Relaxed structures: Fd-3m LuIr2(111) on P63/mmc Hf(0001)

1 cell of LuIr2(111) on 3 of Hf(0001), with [1-10] along [1-100]; the film is strained by +4.9% and +4.9% in the plane and −3.2% along its normal. The learned potential PET-MAD placed the film on the substrate, for up to three pairs of terminations. DFT then relaxed up to 6 Å on each side of the interface, with the rest of the substrate held and the rest of the film rigid, and the same atoms of each slab alone.

The interface (15 Hf, 12 Ir and 6 Lu atoms), relaxed in r2SCAN+rVV10:
33
Lattice="0 5.5126 0 -4.7741 -2.7563 0 0 0 35.84" pbc="T T F"
Hf -3.186 -1.838 6.542
Hf -1.595 0.919 6.542
Hf -0.003 3.675 6.542
Hf -3.183 1.836 8.963
Hf -0.001 1.836 8.963
Hf -1.592 4.593 8.963
Hf -3.183 -1.837 11.525
Hf -1.591 0.919 11.525
Hf 0 3.675 11.525
Hf -1.65 -0.832 14.031
Hf -0.049 1.746 14.027
Hf -3.084 1.845 14.027
Hf -4.773 0.921 16.347
Hf -3.18 3.675 16.438
Hf -1.589 0.92 17.097
Ir -3.848 -0.358 18.564
Ir -4.154 2.351 18.571
Ir -1.566 3.488 18.572
Lu -1.593 0.903 20.233
Ir -3.189 -1.833 20.647
Lu -0.002 3.653 21.146
Ir -2.368 -0.472 22.718
Ir -0.014 0.887 22.717
Ir -2.406 2.266 22.717
Lu -0.003 3.687 24.309
Ir -1.592 0.935 24.827
Lu -3.188 -1.827 25.17
Ir -3.234 0.926 26.876
Ir -0.777 2.328 26.881
Ir -0.794 5.014 26.879
Lu -3.19 -1.839 28.287
Ir -0.014 3.665 29.059
Lu -1.605 0.918 29.255

The strained slab of Fd-3m LuIr2(111) alone (12 Ir and 6 Lu atoms), relaxed in r2SCAN+rVV10:
18
Lattice="0 5.5126 0 -4.7741 -2.7563 0 0 0 24" pbc="T T F"
Ir -4.058 -0.506 6.753
Ir -4.047 2.184 6.785
Ir -1.589 3.589 6.758
Lu -1.637 0.849 7.819
Ir -3.2 3.655 8.752
Lu -0.043 3.605 9.116
Ir -2.38 -0.454 10.703
Ir -0.083 0.836 10.71
Ir -2.431 2.181 10.709
Lu -0.003 3.678 12.323
Ir -1.592 0.927 12.84
Lu -3.188 -1.836 13.184
Ir -3.234 0.918 14.889
Ir -0.777 2.319 14.895
Ir -0.794 5.005 14.892
Lu -3.19 3.665 16.301
Ir -0.014 3.657 17.072
Lu -1.605 0.91 17.268
